Relaxed structures: I-42m Cu2HgSiTe4(001) on Fm-3m PbS(100)

1 cell of Cu2HgSiTe4(001) on 2 of PbS(100), with [100] along [001]; the film is strained by −2.9% and −2.9% in the plane and +3.9% along its normal. The learned potential PET-MAD placed the film on the substrate, for up to three pairs of terminations. DFT then relaxed up to 6 Å on each side of the interface, with the rest of the substrate held and the rest of the film rigid, and the same atoms of each slab alone.

The interface (8 Cu, 4 Hg, 16 Pb, 16 S, 4 Si and 16 Te atoms), relaxed in r2SCAN+rVV10:
64
Lattice="4.2033 4.2033 0 -4.2033 4.2033 0 0 0 60.48" pbc="T T F"
S 0.006 0.008 7.417
Pb -2.097 2.104 7.37
S 0.006 4.211 7.417
Pb -2.097 6.307 7.37
S -2.096 2.099 10.147
S -2.096 6.302 10.147
Pb -4.201 4.201 10.191
Pb 0.003 4.201 10.191
S 0 0 13.3
Pb -2.102 2.102 13.3
Pb 2.102 2.102 13.3
S 0 4.203 13.3
Pb 0 0 16.273
S -2.102 2.102 16.273
S 2.102 2.102 16.273
Pb 0 4.203 16.273
S 0 0 19.245
Pb -2.102 2.102 19.245
Pb 2.102 2.102 19.245
S 0 4.203 19.245
Pb 0 0 22.217
S -2.102 2.102 22.217
S 2.102 2.102 22.217
Pb 0 4.203 22.217
Pb -2.082 2.094 25.202
S -4.199 4.202 25.282
S -0.029 4.202 25.324
Pb -2.097 6.308 25.294
S 2.076 2.173 28.052
Pb 0.061 4.166 28.146
S 2.079 6.246 28.12
Pb 0.027 8.365 28.193
Cu -1.732 1.997 30.351
Te 2.918 3.96 31.388
Te -1.717 4.303 31.366
Hg 0.564 4.171 32.964
Si -3.592 4.177 33.055
Te 0.626 1.926 34.663
Te 0.636 6.419 34.658
Cu -1.472 2.067 36.069
Cu -1.47 6.275 36.067
Te -1.291 4.168 37.481
Te 2.571 4.173 37.488
Hg -3.56 4.163 39.13
Si 0.637 4.166 39.13
Te 0.635 2.232 40.774
Te 0.628 6.096 40.777
Cu -1.47 2.071 42.192
Cu -1.471 6.27 42.193
Te -1.633 4.173 43.612
Te 2.912 4.168 43.605
Si -3.566 4.166 45.254
Hg 0.643 4.163 45.254
Te 0.628 1.893 46.901
Te 0.635 6.435 46.898
Cu -1.472 2.067 48.317
Cu -1.47 6.275 48.316
Te -1.33 4.184 49.729
Te 2.603 4.157 49.733
Si 0.635 4.164 51.328
Hg -3.566 4.163 51.5
Te 0.355 2.319 53.035
Te 0.928 6.006 53.034
Cu -1.46 6.271 53.091

The strained slab of I-42m Cu2HgSiTe4(001) alone (8 Cu, 4 Hg, 4 Si and 16 Te atoms), relaxed in r2SCAN+rVV10:
32
Lattice="4.2033 4.2033 0 -4.2033 4.2033 0 0 0 35.84" pbc="T T F"
Cu -1.473 2.06 7.022
Te 2.978 3.883 7.077
Te -1.701 4.443 7.075
Hg 0.638 4.165 8.655
Si -3.564 4.165 8.781
Te 0.62 1.923 10.388
Te 0.649 6.405 10.388
Cu -1.469 2.06 11.799
Cu -1.467 6.268 11.797
Te -1.288 4.161 13.211
Te 2.573 4.167 13.217
Hg -3.557 4.156 14.86
Si 0.64 4.159 14.86
Te 0.638 2.225 16.504
Te 0.631 6.09 16.506
Cu -1.467 2.064 17.921
Cu -1.469 6.263 17.923
Te -1.63 4.167 19.342
Te 2.915 4.161 19.335
Si -3.564 4.159 20.984
Hg 0.646 4.156 20.984
Te 0.631 1.886 22.63
Te 0.638 6.428 22.628
Cu -1.469 2.06 24.047
Cu -1.467 6.268 24.045
Te -1.327 4.177 25.458
Te 2.606 4.15 25.463
Si 0.638 4.157 27.057
Hg -3.563 4.157 27.23
Te 0.357 2.312 28.765
Te 0.931 6 28.764
Cu -1.457 6.264 28.82
